Relaxed point defects in TaRbW6S14 (P-6)

Each is one defect in a periodic cell, named by the atoms that it adds and removes. Nearby atoms may have rearranged, and its site needn't be the most stable one. Unless it was free, the lattice is the bulk crystal's, which may come from another functional.

W in place of one Rb atom (Rb2S42Ta3W19, charge -3, atomic moments summing to 1.4 μB), loosely relaxed in r2SCAN+rVV10:
66
Lattice="8.4512 0 -8.5321 -4.2256 7.3189 -8.5321 4.2256 7.3189 8.5321" pbc="T T T"
W 4.205 7.35 -11.426
S 4.867 9.191 -10.359
S 5.511 5.847 -10.34
S 2.283 6.945 -10.347
S 6.032 2.776 -10.093
S -0.621 8.026 -10.096
S 7.262 11.149 -10.089
Ta 4.214 7.336 -8.663
W 4.799 4.159 -8.55
W 1.827 5.187 -8.553
W 1.199 8.393 -8.564
W 6.663 9.377 -8.554
W 3.577 10.443 -8.562
Ta 8.446 0.002 -8.521
W 7.831 3.151 -8.532
W -1.19 6.282 -8.534
W 7.277 6.308 -8.55
W 6.028 12.527 -8.538
S 5.436 5.925 -7.057
S 9.058 1.777 -6.955
S 6.033 2.789 -6.982
S 3.025 3.828 -6.988
S 0.008 4.89 -6.985
S 8.441 4.879 -6.981
S -2.993 5.908 -6.953
S 2.406 6.965 -7.049
S -0.599 8.018 -6.984
S 7.844 8.025 -6.986
S 4.827 9.067 -7.04
S 1.805 10.094 -6.992
S 7.234 11.142 -6.991
S 4.224 12.179 -6.994
S 6.603 14.271 -6.955
Rb 4.22 7.31 -4.305
S 0.608 1.784 -1.561
S 6.027 2.776 -1.612
S 3.021 3.828 -1.56
S 0.002 4.88 -1.559
S 8.442 4.879 -1.561
S 5.465 5.895 -1.571
S 2.366 6.957 -1.567
S 10.824 6.957 -1.565
S -0.612 8.015 -1.61
S 7.849 8.021 -1.562
S 4.834 9.106 -1.571
S 1.802 10.111 -1.567
S 7.254 11.151 -1.604
S 4.223 12.195 -1.564
S 1.236 13.216 -1.559
W 2.417 2.097 0.005
W 4.833 4.161 -0.017
W 1.802 5.204 -0.001
W 7.263 6.282 -0.003
Ta 4.222 7.32 -0.008
W 1.182 8.382 -0.016
W 9.65 8.366 0.005
W 6.655 9.424 -0.018
W 3.601 10.476 -0.004
W 0.609 11.494 0.007
S 3.031 3.831 1.554
S 5.463 5.888 1.551
S 2.363 6.965 1.551
S 7.841 8.026 1.552
S 4.842 9.11 1.55
S 1.805 10.1 1.557
Rb 4.226 7.317 4.262

W in place of one Rb atom (Rb2S42Ta3W19, charge +2, atomic moments summing to 2.6 μB), relaxed in r2SCAN+rVV10:
66
Lattice="8.4512 0 -8.5321 -4.2256 7.3189 -8.5321 4.2256 7.3189 8.5321" pbc="T T T"
Ta 4.224 7.319 -17.047
W 4.229 7.319 -11.46
S 5.511 5.832 -10.229
S 2.302 6.95 -10.218
S 4.86 9.175 -10.224
S 6.036 2.746 -10.103
S -0.643 8.035 -10.102
S 7.276 11.174 -10.103
W 4.799 4.154 -8.588
W 1.821 5.183 -8.589
W 7.273 6.306 -8.59
Ta 4.222 7.32 -8.554
W 1.195 8.407 -8.588
W 6.675 9.397 -8.589
W 3.571 10.47 -8.588
W 7.823 3.161 -8.538
W -1.179 6.281 -8.538
W 6.023 12.517 -8.539
S 9.051 1.789 -6.955
S 6.009 2.794 -6.998
S 3.025 3.836 -7.006
S 0.027 4.884 -7
S 8.429 4.903 -6.999
S -2.98 5.902 -6.956
S 5.455 5.898 -7.044
S 2.376 6.962 -7.044
S -0.588 8.035 -7
S 7.839 8.022 -7.007
S 4.835 9.097 -7.044
S 1.806 10.099 -7.003
S 7.247 11.127 -7.001
S 4.212 12.17 -6.998
S 6.599 14.265 -6.956
Rb 4.223 7.315 -4.286
S 0.604 1.787 -1.55
S 6 2.814 -1.611
S 3.008 3.835 -1.567
S 0.016 4.866 -1.581
S 8.448 4.9 -1.581
S 5.46 5.899 -1.571
S 2.376 6.955 -1.571
S -0.572 8.029 -1.611
S 7.847 8.007 -1.566
S 4.833 9.099 -1.571
S 1.814 10.112 -1.568
S 7.238 11.112 -1.609
S 4.205 12.19 -1.581
S 1.241 13.221 -1.552
S 10.825 6.952 -1.55
W 2.416 2.112 0.003
W 4.818 4.17 -0.02
W 1.798 5.21 -0.012
W 7.26 6.274 -0.011
Ta 4.223 7.319 -0.007
W 1.196 8.378 -0.023
W 9.636 8.358 0.002
W 6.653 9.41 -0.021
W 3.609 10.474 -0.013
W 0.617 11.489 0
S 5.463 5.886 1.55
S 2.36 6.962 1.546
S 4.844 9.109 1.547
S 1.815 10.098 1.548
S 3.02 3.844 1.553
S 7.834 8.014 1.552
Rb 4.22 7.323 4.261

W in place of one Rb atom (Rb2S42Ta3W19, charge -2, atomic moments summing to 2.3 μB), loosely relaxed in r2SCAN+rVV10:
66
Lattice="8.4512 0 -8.5321 -4.2256 7.3189 -8.5321 4.2256 7.3189 8.5321" pbc="T T T"
Ta 4.22 7.319 -17.05
W 4.174 7.184 -11.392
S 5.615 5.815 -10.313
S 2.188 6.99 -10.326
S 4.835 9.097 -10.267
S 6.057 2.761 -10.111
S -0.646 8.041 -10.088
S 7.252 11.149 -10.096
W 4.839 4.184 -8.603
W 1.802 5.225 -8.609
Ta 4.219 7.286 -8.637
W 1.171 8.403 -8.553
W 6.662 9.389 -8.558
W 3.58 10.458 -8.563
W 7.837 3.153 -8.529
W -1.198 6.283 -8.539
W 7.291 6.298 -8.543
W 6.026 12.526 -8.539
S 2.388 6.965 -7.052
S 6.016 2.801 -7.004
S 3.036 3.865 -7.042
S 0.022 4.892 -7.007
S 8.448 4.879 -6.968
S -2.994 5.9 -6.957
S 5.452 5.909 -7.038
S -0.611 8.016 -6.973
S 7.844 8.03 -6.984
S 4.822 9.066 -7.048
S 1.808 10.102 -6.99
S 7.234 11.142 -6.991
S 4.221 12.185 -6.996
S 6.596 14.276 -6.959
S 9.048 1.775 -6.943
Rb 4.202 7.311 -4.304
S 6.016 2.792 -1.593
S 8.449 4.874 -1.572
S 5.463 5.898 -1.57
S 2.373 6.957 -1.557
S 10.829 6.953 -1.566
S -0.597 8.021 -1.592
S 7.851 8.02 -1.578
S 4.835 9.111 -1.582
S 1.797 10.107 -1.567
S 7.257 11.161 -1.632
S 4.192 12.199 -1.589
S 1.226 13.216 -1.559
S 0.614 1.785 -1.549
S 3.019 3.834 -1.546
S 0.029 4.876 -1.548
W 2.413 2.106 0.022
W 4.828 4.17 -0.006
W 1.813 5.209 0.015
W 7.269 6.282 -0.015
Ta 4.23 7.33 -0.008
W 1.191 8.381 -0.009
W 9.649 8.367 -0.01
W 6.662 9.434 -0.04
W 3.601 10.482 -0.017
W 0.601 11.491 0.003
S 7.839 8.037 1.534
S 4.858 9.127 1.537
S 3.036 3.838 1.572
S 5.473 5.9 1.551
S 2.377 6.974 1.561
S 1.811 10.107 1.553
Rb 4.242 7.342 4.261

W in place of one Rb atom (Rb2S42Ta3W19, charge -4, atomic moments summing to 0.7 μB), loosely relaxed in r2SCAN+rVV10:
66
Lattice="8.4512 0 -8.5321 -4.2256 7.3189 -8.5321 4.2256 7.3189 8.5321" pbc="T T T"
W 4.183 7.375 -11.433
S 4.881 9.188 -10.364
S 5.49 5.878 -10.33
S 2.289 6.94 -10.332
S 6.029 2.782 -10.095
S -0.628 8.027 -10.106
S 7.259 11.154 -10.1
W 1.827 5.188 -8.554
Ta 4.182 7.359 -8.633
W 1.197 8.353 -8.568
W 6.665 9.381 -8.555
W 3.614 10.425 -8.57
Ta 8.444 0.004 -8.526
W 7.831 3.158 -8.534
W 4.791 4.166 -8.549
W -1.189 6.293 -8.538
W 7.276 6.313 -8.545
W 6.029 12.536 -8.543
S 5.428 5.936 -7.056
S 9.05 1.776 -6.955
S 6.03 2.791 -6.983
S 3.022 3.823 -6.981
S 0.004 4.889 -6.985
S 8.442 4.88 -6.978
S -2.993 5.908 -6.958
S 2.394 6.949 -7.021
S -0.605 8.021 -6.981
S 7.851 8.027 -6.982
S 4.845 9.067 -7.015
S 1.812 10.079 -7.001
S 7.23 11.149 -6.987
S 4.23 12.174 -6.998
S 6.604 14.275 -6.958
Rb 4.222 7.308 -4.298
S 0.6 1.787 -1.57
S 6.033 2.762 -1.605
S 3.028 3.824 -1.565
S 0 4.883 -1.56
S 8.447 4.878 -1.568
S 5.47 5.887 -1.573
S 2.365 6.955 -1.563
S 10.823 6.963 -1.574
S -0.606 8.015 -1.607
S 7.846 8.026 -1.572
S 4.835 9.101 -1.574
S 1.804 10.112 -1.574
S 7.253 11.148 -1.606
S 4.22 12.192 -1.569
S 1.238 13.215 -1.563
W 2.41 2.099 0.002
W 4.837 4.155 -0.016
W 1.805 5.194 -0.001
W 7.267 6.289 -0.007
Ta 4.226 7.315 -0.008
W 1.187 8.397 -0.014
W 9.646 8.366 0.001
W 6.654 9.424 -0.017
W 3.6 10.472 -0.006
W 0.606 11.491 0.003
S 2.364 6.963 1.549
S 3.039 3.823 1.557
S 5.47 5.881 1.55
S 7.84 8.029 1.558
S 4.842 9.105 1.552
S 1.808 10.106 1.561
Rb 4.233 7.307 4.258

W in place of one S atom (Rb3S41Ta3W19, charge -2), loosely relaxed in r2SCAN+rVV10:
66
Lattice="8.4512 0 -8.5321 -4.2256 7.3189 -8.5321 4.2256 7.3189 8.5321" pbc="T T T"
Ta 4.269 7.337 -16.935
Rb 4.22 7.36 -12.734
S -0.672 8.021 -10.066
S 6.072 2.788 -10.041
S 5.444 5.916 -10.047
S 2.332 6.97 -10.049
S 4.815 9.112 -10.019
S 7.265 11.158 -10.024
W 1.809 5.149 -8.55
W -1.095 6.03 -8.624
W 7.87 3.183 -8.505
W 4.854 4.167 -8.496
W 7.259 6.304 -8.508
Ta 4.18 7.32 -8.477
W 1.091 8.362 -8.477
W 6.647 9.429 -8.475
W 3.576 10.48 -8.474
W 6.048 12.523 -8.456
W -1.351 7.873 -7.197
S 3.045 3.82 -6.965
S 0.052 4.772 -6.985
S 8.481 4.932 -6.969
S 6.079 2.806 -6.93
S 5.462 5.904 -6.935
S 2.262 6.932 -6.943
S 7.856 8.033 -6.945
S 4.811 9.106 -6.915
S 1.705 10.083 -6.942
S 7.289 11.151 -6.915
S 4.224 12.193 -6.91
S 6.607 14.28 -6.895
S 9.12 1.833 -6.81
S -2.921 5.907 -6.798
Rb 4.164 7.226 -4.265
S 3.089 4.018 -1.71
S 4.358 12.057 -1.718
S -0.028 4.911 -1.558
S 5.536 5.908 -1.558
S 2.364 7.031 -1.579
S 4.91 9.058 -1.589
S 1.796 10.117 -1.567
S 7.315 11.133 -1.553
S 0.572 1.784 -1.537
S 6.012 2.749 -1.518
S 8.483 4.864 -1.502
S 10.878 6.958 -1.467
S 7.917 8.008 -1.528
S -0.639 8.051 -1.53
S 1.201 13.22 -1.531
W 2.4 2.365 -0.094
W 4.824 4.206 -0.019
W 1.808 5.288 -0.039
W 7.309 6.282 0.036
Ta 4.252 7.32 -0.02
W 1.191 8.405 0.002
W 6.704 9.401 0.004
W 3.653 10.418 -0.047
W 0.641 11.498 0.032
W 9.682 8.381 0.06
S 3.031 3.954 1.54
S 2.385 6.998 1.545
S 4.874 9.08 1.544
S 5.48 5.905 1.559
S 7.868 8.028 1.597
S 1.861 10.094 1.553
Rb 4.255 7.319 4.285

W in place of one S atom (Rb3S41Ta3W19, charge -4), loosely relaxed in r2SCAN+rVV10:
66
Lattice="8.4512 0 -8.5321 -4.2256 7.3189 -8.5321 4.2256 7.3189 8.5321" pbc="T T T"
Rb 4.219 7.458 -12.833
S 5.266 5.824 -10.286
S 6.063 2.792 -10.067
S 2.323 6.912 -10.146
S -0.617 7.957 -10.123
S 4.882 9.116 -10.113
S 7.252 11.143 -10.055
W 6.996 6.293 -8.667
W 4.785 4.176 -8.562
Ta 4.169 7.308 -8.594
W 1.184 8.332 -8.573
W 3.637 10.463 -8.554
Ta 8.459 0.032 -8.494
W 7.856 3.255 -8.466
W 1.787 5.173 -8.545
W -1.178 6.263 -8.519
W 6.676 9.381 -8.519
W 6.047 12.547 -8.501
W 8.647 5.541 -7.206
S 9.112 1.875 -6.956
S 3.01 3.823 -6.973
S -0.005 4.839 -6.964
S 5.348 5.894 -6.991
S 2.351 6.937 -7.002
S -0.59 8.007 -6.982
S 4.826 9.074 -6.994
S 1.833 10.064 -7.017
S 4.236 12.18 -6.966
S 6.058 2.848 -6.945
S -2.978 5.903 -6.943
S 7.844 7.935 -6.87
S 7.233 11.13 -6.926
S 6.607 14.299 -6.932
Rb 4.136 7.311 -4.248
S 3.158 3.676 -1.755
S 6.095 2.737 -1.602
S 0.006 4.908 -1.576
S 8.496 4.888 -1.558
S 5.493 5.906 -1.582
S 1.79 10.127 -1.608
S 7.21 11.102 -1.57
S 0.609 1.815 -1.534
S 2.329 6.98 -1.528
S 10.841 6.981 -1.521
S -0.559 8.026 -1.543
S 7.845 8.033 -1.536
S 4.809 9.058 -1.538
S 4.184 12.127 -1.536
S 1.224 13.198 -1.511
W 4.883 4.117 -0.063
W 2.019 5.021 -0.113
W 2.498 2.087 -0.039
W 7.288 6.267 0.002
Ta 4.198 7.269 0.008
W 9.647 8.391 0.03
W 6.624 9.412 0.016
W 3.516 10.412 0.044
W 1.238 8.544 0.069
W 0.633 11.438 0.056
S 3.135 3.757 1.545
S 5.482 5.842 1.543
S 2.314 6.878 1.61
S 7.833 8.019 1.571
S 4.817 9.052 1.591
S 1.814 10.152 1.738
Rb 4.22 7.32 4.288

W in place of one S atom (Rb3S41Ta3W19, charge +1, atomic moments summing to 0.9 μB), loosely relaxed in r2SCAN+rVV10:
66
Lattice="8.4512 0 -8.5321 -4.2256 7.3189 -8.5321 4.2256 7.3189 8.5321" pbc="T T T"
Rb 4.201 7.332 -12.781
S 5.972 2.766 -10.109
S 5.429 5.87 -10.11
S -0.582 7.993 -10.067
S 4.838 9.102 -10.055
S 7.248 11.168 -10.052
S 2.383 6.953 -10.046
W 7.837 3.211 -8.619
W 7.292 6.265 -8.625
Ta 8.45 0.03 -8.496
W 4.814 4.152 -8.535
W 1.799 5.203 -8.491
W -1.184 6.279 -8.491
Ta 4.25 7.303 -8.502
W 1.2 8.368 -8.496
W 6.66 9.416 -8.512
W 3.607 10.471 -8.493
W 6.026 12.528 -8.491
S 9.072 1.904 -6.969
S 6.057 2.814 -6.995
S 5.562 5.837 -6.963
S 7.854 7.966 -6.984
S 3.029 3.832 -6.946
S -0.003 4.881 -6.927
S -2.993 5.914 -6.934
S 2.391 6.953 -6.938
S -0.606 8.026 -6.948
S 4.852 9.099 -6.946
S 1.799 10.1 -6.942
S 7.248 11.144 -6.939
S 4.222 12.197 -6.933
S 6.591 14.294 -6.942
W 8.458 4.873 -6.804
Rb 4.236 7.338 -4.247
S -0.001 4.881 -1.712
S 0.642 1.767 -1.571
S 3.063 3.793 -1.585
S 2.374 7.003 -1.564
S -0.591 8.074 -1.589
S 6.045 2.774 -1.522
S 8.449 4.879 -1.518
S 5.458 5.894 -1.522
S 10.822 6.959 -1.52
S 7.824 8.014 -1.521
S 4.828 9.103 -1.512
S 1.812 10.138 -1.525
S 7.213 11.144 -1.528
S 4.222 12.198 -1.515
S 1.232 13.226 -1.511
W 1.753 5.181 -0.091
W 2.449 2.092 -0.006
W 4.823 4.157 0.019
W 7.259 6.274 0.04
Ta 4.202 7.309 0.033
W 1.183 8.392 0
W 9.631 8.374 0.019
W 6.643 9.414 0.04
W 3.601 10.48 0.044
W 0.599 11.496 0.042
S 2.969 3.835 1.541
S 5.448 5.878 1.589
S 2.278 6.911 1.559
S 7.841 8.022 1.593
S 4.824 9.095 1.598
S 1.797 10.099 1.587
Rb 4.23 7.298 4.286

W in place of one S atom (Rb3S41Ta3W19, charge -1, atomic moments summing to 0.7 μB), relaxed in r2SCAN+rVV10:
66
Lattice="8.4512 0 -8.5321 -4.2256 7.3189 -8.5321 4.2256 7.3189 8.5321" pbc="T T T"
Ta 4.252 7.336 -16.974
Rb 4.177 7.347 -12.724
S 6.071 2.793 -10.042
S 5.443 5.916 -10.047
S 2.324 6.968 -10.042
S -0.686 8.015 -10.03
S 4.813 9.109 -10.018
S 7.262 11.155 -10.026
W -1.094 6.017 -8.62
W 7.866 3.189 -8.498
W 4.852 4.169 -8.494
W 1.809 5.142 -8.544
W 7.257 6.303 -8.505
Ta 4.177 7.317 -8.476
W 1.093 8.364 -8.475
W 6.645 9.427 -8.476
W 3.574 10.477 -8.474
W 6.048 12.523 -8.462
W -1.283 7.89 -7.133
S 3.047 3.816 -6.96
S 0.055 4.769 -6.975
S 8.481 4.935 -6.966
S 9.14 1.833 -6.881
S 6.074 2.803 -6.929
S -2.905 5.906 -6.879
S 5.46 5.904 -6.934
S 2.259 6.929 -6.94
S 7.853 8.034 -6.944
S 4.809 9.106 -6.916
S 1.706 10.089 -6.939
S 7.284 11.15 -6.918
S 4.224 12.193 -6.915
S 6.616 14.281 -6.905
Rb 4.17 7.23 -4.263
S 3.087 4.016 -1.697
S 4.351 12.061 -1.709
S -0.025 4.913 -1.552
S 5.536 5.909 -1.558
S 2.365 7.032 -1.577
S 4.909 9.058 -1.587
S 1.797 10.114 -1.561
S 7.315 11.133 -1.552
S 0.575 1.796 -1.542
S 6.01 2.751 -1.514
S 8.48 4.861 -1.503
S 10.867 6.956 -1.483
S 7.913 8.012 -1.528
S -0.639 8.05 -1.529
S 1.204 13.209 -1.536
W 2.401 2.376 -0.088
W 4.825 4.211 -0.014
W 1.812 5.291 -0.034
W 7.309 6.283 0.034
Ta 4.253 7.319 -0.018
W 1.19 8.403 0.004
W 6.703 9.404 0.005
W 3.657 10.419 -0.043
W 0.637 11.488 0.036
W 9.684 8.382 0.055
S 2.386 7.001 1.547
S 4.876 9.077 1.547
S 3.037 3.96 1.551
S 5.485 5.909 1.56
S 7.872 8.029 1.592
S 1.862 10.09 1.557
Rb 4.243 7.318 4.279

W in place of one S atom (Rb3S41Ta3W19, charge -3, atomic moments summing to 0.7 μB), relaxed in r2SCAN+rVV10:
66
Lattice="8.4512 0 -8.5321 -4.2256 7.3189 -8.5321 4.2256 7.3189 8.5321" pbc="T T T"
Rb 4.205 7.466 -12.834
S 5.271 5.824 -10.276
S 6.061 2.793 -10.066
S 2.32 6.911 -10.143
S -0.613 7.953 -10.118
S 4.877 9.11 -10.109
S 7.26 11.144 -10.053
W 6.979 6.299 -8.653
W 4.781 4.176 -8.559
Ta 4.165 7.299 -8.59
W 1.19 8.332 -8.571
W 3.639 10.458 -8.55
Ta 8.462 0.037 -8.499
W 7.851 3.244 -8.483
W 1.781 5.175 -8.544
W -1.189 6.254 -8.521
W 6.664 9.38 -8.518
W 6.047 12.536 -8.501
W 8.653 5.508 -7.141
S 9.114 1.879 -6.963
S 3.004 3.818 -6.977
S -0.005 4.848 -6.963
S 5.34 5.887 -6.981
S 2.346 6.936 -7
S -0.591 8 -6.99
S 4.823 9.068 -6.99
S 1.836 10.059 -7.013
S 4.238 12.179 -6.965
S 6.054 2.856 -6.95
S -2.982 5.913 -6.941
S 7.834 7.924 -6.941
S 7.244 11.129 -6.938
S 6.604 14.3 -6.942
Rb 4.125 7.306 -4.245
S 3.163 3.676 -1.745
S 6.099 2.734 -1.6
S 8.495 4.885 -1.553
S 5.492 5.902 -1.576
S 1.799 10.141 -1.603
S 7.206 11.099 -1.566
S 0.611 1.823 -1.538
S 0.013 4.93 -1.524
S 2.337 6.983 -1.525
S 10.837 6.979 -1.519
S -0.568 8.026 -1.542
S 7.853 8.028 -1.531
S 4.812 9.064 -1.54
S 4.187 12.139 -1.541
S 1.219 13.209 -1.521
W 4.885 4.108 -0.06
W 2.04 5.022 -0.107
W 2.5 2.084 -0.039
W 7.286 6.263 0.005
Ta 4.206 7.276 0.007
W 9.649 8.398 0.03
W 6.622 9.402 0.017
W 3.536 10.43 0.039
W 1.236 8.55 0.052
W 0.642 11.462 0.05
S 3.137 3.751 1.549
S 5.478 5.842 1.542
S 2.314 6.873 1.58
S 7.837 8.018 1.572
S 4.817 9.057 1.588
S 1.817 10.155 1.714
Rb 4.217 7.311 4.282

S in place of one Ta atom (Rb3S43Ta2W18, charge +3), relaxed in r2SCAN+rVV10:
66
Lattice="8.4512 0 -8.5321 -4.2256 7.3189 -8.5321 4.2256 7.3189 8.5321" pbc="T T T"
Rb 4.257 7.431 -12.814
S 6.083 2.743 -10.069
S 5.469 5.876 -10.105
S 2.357 6.956 -10.085
S -0.662 8.02 -10.064
S 4.833 9.093 -10.079
S 7.24 11.132 -10.103
W 7.912 3.232 -8.532
W 4.857 4.141 -8.538
W 1.812 5.185 -8.539
W -1.128 6.203 -8.536
W 7.257 6.295 -8.533
Ta 4.236 7.293 -8.534
W 1.159 8.378 -8.534
W 6.648 9.408 -8.527
W 3.587 10.462 -8.526
W 5.978 12.476 -8.528
S 8.2 13.918 -8.529
S 9.104 1.893 -6.995
S 6.079 2.746 -7
S 3.054 3.836 -6.972
S 0.034 4.837 -6.959
S 8.457 4.94 -6.957
S -2.92 5.864 -6.991
S 5.468 5.871 -6.97
S 2.354 6.952 -6.991
S -0.663 8.018 -7.006
S 7.837 8.027 -6.966
S 4.831 9.085 -6.973
S 1.802 10.076 -6.956
S 7.242 11.132 -6.953
S 4.206 12.168 -6.955
S 6.517 14.284 -6.991
Rb 4.211 7.286 -4.265
S 6.031 2.763 -1.569
S 3.051 3.9 -1.567
S 8.43 4.849 -1.566
S 0.01 4.939 -1.574
S 2.372 6.978 -1.556
S -0.615 8.031 -1.561
S 7.793 8.005 -1.567
S 4.841 9.106 -1.56
S 1.805 10.082 -1.57
S 7.28 11.152 -1.572
S 4.256 12.156 -1.584
S 0.658 1.895 -1.541
S 5.474 5.881 -1.55
S 10.742 6.962 -1.538
S 1.303 13.181 -1.542
W 2.422 2.223 -0.002
W 4.853 4.144 0.006
W 1.804 5.239 0.004
W 7.271 6.254 0.005
Ta 4.233 7.321 0.002
W 1.185 8.379 0.003
W 9.55 8.352 -0.001
W 6.659 9.441 -0.005
W 3.6 10.471 -0.005
W 0.613 11.432 0.001
S 3.047 3.895 1.572
S 5.471 5.885 1.563
S 2.375 6.978 1.567
S 7.793 8.012 1.567
S 4.844 9.114 1.551
S 1.809 10.084 1.57
Rb 4.257 7.432 4.282

S in place of one Ta atom (Rb3S43Ta2W18, charge -5), loosely relaxed in r2SCAN+rVV10:
66
Lattice="8.4512 0 -8.5321 -4.2256 7.3189 -8.5321 4.2256 7.3189 8.5321" pbc="T T T"
Rb 4.256 7.391 -12.864
S 6.053 2.765 -10.074
S 5.472 5.914 -10.095
S 2.379 6.947 -10.093
S -0.635 8.024 -10.091
S 4.855 9.121 -10.104
S 7.28 11.209 -10.065
W 7.855 3.17 -8.535
W 4.851 4.17 -8.534
W 1.828 5.173 -8.535
W -1.11 6.249 -8.536
W 7.281 6.281 -8.532
Ta 4.226 7.338 -8.533
W 1.167 8.348 -8.536
W 6.672 9.444 -8.53
W 3.651 10.579 -8.531
W 5.765 12.446 -8.529
S 8.244 13.961 -8.529
S 9.074 1.809 -6.982
S 6.054 2.767 -6.991
S 3.053 3.824 -6.966
S 0.029 4.848 -6.96
S 8.457 4.889 -6.973
S -2.93 5.848 -6.987
S 5.472 5.913 -6.972
S 2.373 6.947 -6.98
S -0.635 8.024 -6.981
S 7.853 8.042 -6.965
S 4.854 9.12 -6.957
S 1.826 10.088 -6.998
S 7.282 11.209 -6.996
S 6.543 14.244 -6.995
S 4.134 12.204 -6.82
Rb 4.184 7.354 -4.263
S 8.36 4.886 -1.706
S 1.879 10.078 -1.728
S 0.622 1.809 -1.559
S 3.037 3.849 -1.57
S 0.007 4.891 -1.561
S 5.444 5.894 -1.56
S -0.597 8.043 -1.564
S 7.807 8.006 -1.571
S 4.836 9.099 -1.563
S 7.279 11.139 -1.568
S 4.254 12.164 -1.576
S 6.054 2.772 -1.535
S 10.763 6.923 -1.532
S 2.344 6.992 -1.538
S 1.294 13.165 -1.55
W 2.424 2.126 -0.004
W 4.825 4.173 0.001
W 1.801 5.195 0.001
W 7.262 6.226 0.004
Ta 4.218 7.328 0.003
W 9.57 8.373 0.002
W 1.225 8.542 0.002
W 6.647 9.419 0.002
W 3.549 10.448 0.001
W 0.774 11.309 0
S 2.345 6.992 1.543
S 3.036 3.845 1.569
S 5.441 5.895 1.567
S 7.808 8.007 1.575
S 4.835 9.098 1.568
S 1.879 10.08 1.729
Rb 4.188 7.365 4.331

S in place of one W atom (Rb3S43Ta3W17, charge -4), loosely relaxed in r2SCAN+rVV10:
66
Lattice="8.4512 0 -8.5321 -4.2256 7.3189 -8.5321 4.2256 7.3189 8.5321" pbc="T T T"
Rb 4.282 7.341 -12.821
S 5.987 2.79 -10.134
S 5.476 5.905 -10.099
S 2.375 6.932 -10.117
S 4.84 9.11 -10.085
S 7.277 11.176 -10.087
S -0.658 7.943 -10.024
Ta 8.422 0.082 -8.533
W 7.699 3.24 -8.537
W 4.829 4.153 -8.538
W 1.783 5.159 -8.54
W -1.01 6.011 -8.535
W 7.279 6.329 -8.533
Ta 4.217 7.307 -8.535
W 1.208 8.337 -8.539
W 6.661 9.448 -8.525
W 3.595 10.468 -8.528
W 6.032 12.528 -8.527
S -0.656 7.945 -7.052
S 3.038 3.823 -6.978
S 8.474 4.937 -6.998
S 5.474 5.902 -6.975
S -2.95 5.95 -6.995
S 2.369 6.93 -6.967
S 7.852 8.065 -6.967
S 4.834 9.102 -6.968
S 1.774 10.087 -6.99
S 7.278 11.177 -6.963
S 4.228 12.19 -6.969
S 6.59 14.289 -6.971
S 8.909 1.903 -6.904
S 5.986 2.794 -6.94
S 0.1 4.783 -6.851
Rb 4.174 7.186 -4.254
S 4.32 12.1 -1.691
S 0.455 1.896 -1.641
S 3.033 3.93 -1.575
S 8.457 4.87 -1.556
S 5.492 5.901 -1.558
S 2.382 7.02 -1.562
S 10.814 6.964 -1.556
S 7.851 8.016 -1.572
S -0.599 8.071 -1.557
S 4.867 9.089 -1.568
S 1.834 10.135 -1.561
S 7.264 11.139 -1.569
S 6.005 2.773 -1.546
S 0.026 4.939 -1.536
S 1.272 13.264 -1.533
S 2.064 1.522 -0.008
W 4.823 4.189 -0.001
W 1.839 5.281 0.001
W 7.287 6.289 0.001
Ta 4.237 7.325 0.001
W 1.211 8.416 0.005
W 9.628 8.395 -0.001
W 6.677 9.407 -0.005
W 3.684 10.507 -0.002
W 0.627 11.524 0.005
S 3.033 3.925 1.571
S 5.491 5.901 1.559
S 2.387 7.017 1.571
S 7.85 8.021 1.568
S 4.87 9.093 1.561
S 1.839 10.137 1.567
Rb 4.254 7.243 4.276
